Relaxed structures: In0.8125Ga0.1875As0.375P0.625/In0.75Ga0.25As on InP(001)

Each layer is strained to the substrate's lattice, and an alloy is one quasirandom cell.

A superlattice of the two layers (As35Ga9In39P13), relaxed in r2SCAN:
96
Lattice="8.3226 0 0 0 8.3226 0 0 0 35.8195" pbc="T T T"
In 8.258 8.307 0.716
In 4.224 4.187 0.823
In 8.26 4.176 0.784
In 4.227 8.297 0.755
As 2.073 0.026 2.203
As 2.062 4.137 2.278
P 6.252 8.226 2.292
P 6.263 4.261 2.358
In 6.232 2.058 3.707
In 2.052 6.271 3.741
Ga 6.263 6.269 3.672
In 2.087 2.051 3.833
As 4.272 6.245 5.101
P 4.201 2.08 5.219
As 8.208 6.343 5.2
As 8.274 1.977 5.335
In 4.198 0.006 6.663
In 4.208 4.156 6.667
In 8.282 4.203 6.714
Ga 8.271 8.279 6.724
P 1.987 8.32 7.991
P 2.095 4.153 8.087
P 6.321 8.233 8.105
P 6.231 4.254 8.201
In 2.053 2.049 9.534
In 6.263 2.056 9.515
In 2.109 6.265 9.487
Ga 6.222 6.268 9.468
P 4.283 6.276 10.835
As 8.214 6.26 10.9
P 4.182 2.056 10.952
P 8.296 2.063 11.016
In 4.25 4.203 12.328
In 8.24 4.155 12.437
In 4.248 8.288 12.394
In 8.239 0.005 12.5
As 2.114 4.17 13.817
As 2.121 0.002 13.893
P 6.211 4.248 13.959
P 6.198 8.239 14.029
Ga 6.21 6.216 15.32
In 2.161 2.117 15.411
In 6.18 2.11 15.386
In 2.098 6.217 15.398
As 4.274 6.141 16.847
As 8.2 6.233 16.767
As 0.003 2.083 16.86
P 4.177 2.19 16.949
In 4.189 0.019 18.289
Ga 4.196 4.144 18.301
In 8.306 4.184 18.381
In 8.301 8.29 18.369
As 2.218 4.194 19.77
As 6.118 4.158 19.815
As 6.211 0.001 19.902
As 2.117 8.292 19.857
In 2.154 2.102 21.35
In 6.178 2.102 21.411
In 2.17 6.22 21.437
In 6.169 6.218 21.411
As 0.017 2.093 22.833
As 8.313 6.233 22.875
As 4.151 2.081 23.053
As 4.19 6.241 23.115
Ga 4.176 0.025 24.438
In 8.3 0.021 24.408
Ga 4.178 4.136 24.433
In 8.3 4.143 24.409
As 2.18 0 25.835
As 2.173 4.16 25.812
As 6.134 0.097 25.925
As 6.144 4.066 25.902
In 2.132 2.094 27.379
Ga 6.175 2.097 27.375
In 2.145 6.227 27.378
In 6.183 6.229 27.383
As 8.219 2.079 28.744
As 0.007 6.249 28.848
As 4.251 2.168 28.918
As 4.159 6.149 29.021
In 4.17 0.025 30.427
In 8.308 0.033 30.369
Ga 4.177 4.133 30.406
In 8.314 4.133 30.356
As 2.169 4.118 31.834
As 6.159 4.155 31.84
As 2.063 0.033 31.95
As 6.256 0.002 31.957
In 2.096 6.206 33.426
In 6.229 6.205 33.448
In 2.102 2.111 33.522
In 6.224 2.114 33.454
As 8.288 2.11 35.026
As 0.001 6.209 34.984
As 4.162 6.221 35.016
As 4.2 2.101 35.076
